Relaxed structures: Fm-3m SrF2(111) on P63/mmc SrIn2P2(0001)

1 cell of SrF2(111) on 1 of SrIn2P2(0001), with [01-1] along [11-20]; the film is strained by +0.6% and +0.6% in the plane and −0.4% along its normal. The learned potential PET-MAD placed the film on the substrate, for up to three pairs of terminations. DFT then relaxed up to 6 Å on each side of the interface, with the rest of the substrate held and the rest of the film rigid, and the same atoms of each slab alone.

The interface (12 F, 6 In, 6 P and 9 Sr atoms), relaxed in r2SCAN+rVV10:
33
Lattice="4.1076 0 0 -2.0538 3.5573 0 0 0 60.48" pbc="T T F"
In 2.053 1.188 7.921
P 0 2.374 9.134
Sr 0 0.002 11.061
P 2.054 1.186 13.044
In 0 2.372 14.178
In 0 2.372 16.957
P 2.054 1.186 18.091
Sr 0 0 20.038
P 0 2.372 21.984
In 2.054 1.186 23.118
In 2.054 1.186 25.897
P 0 2.372 27.032
Sr 2.052 3.556 28.979
P 2.052 1.184 30.961
In -0.003 2.37 32.08
F 2.034 3.548 34.397
Sr 2.033 1.176 35.168
F -0.021 2.362 36
F 2.031 1.175 37.639
Sr -0.024 2.361 38.471
F 2.03 3.547 39.29
F -0.024 2.361 40.964
Sr 2.03 3.547 41.786
F 2.03 1.175 42.609
F 2.03 3.547 44.283
Sr 2.03 1.175 45.105
F -0.024 2.361 45.927
F 2.03 1.175 47.601
Sr -0.025 2.359 48.426
F 2.029 3.548 49.254
F -0.022 2.364 50.897
Sr 2.031 3.547 51.723
F 2.03 1.179 52.525

The strained slab of Fm-3m SrF2(111) alone (12 F and 6 Sr atoms), relaxed in r2SCAN+rVV10:
18
Lattice="4.1076 0 0 -2.0538 3.5573 0 0 0 32" pbc="T T F"
F 2.027 3.544 6.919
Sr 2.023 1.173 7.722
F -0.03 2.357 8.55
F 2.025 1.175 10.191
Sr -0.031 2.358 11.023
F 2.024 3.543 11.846
F -0.03 2.358 13.52
Sr 2.024 3.543 14.343
F 2.024 1.172 15.165
F 2.024 3.543 16.839
Sr 2.024 1.172 17.661
F -0.03 2.358 18.483
F 2.024 1.172 20.157
Sr -0.032 2.356 20.982
F 2.023 3.545 21.81
F -0.028 2.361 23.453
Sr 2.025 3.544 24.28
F 2.024 1.176 25.081
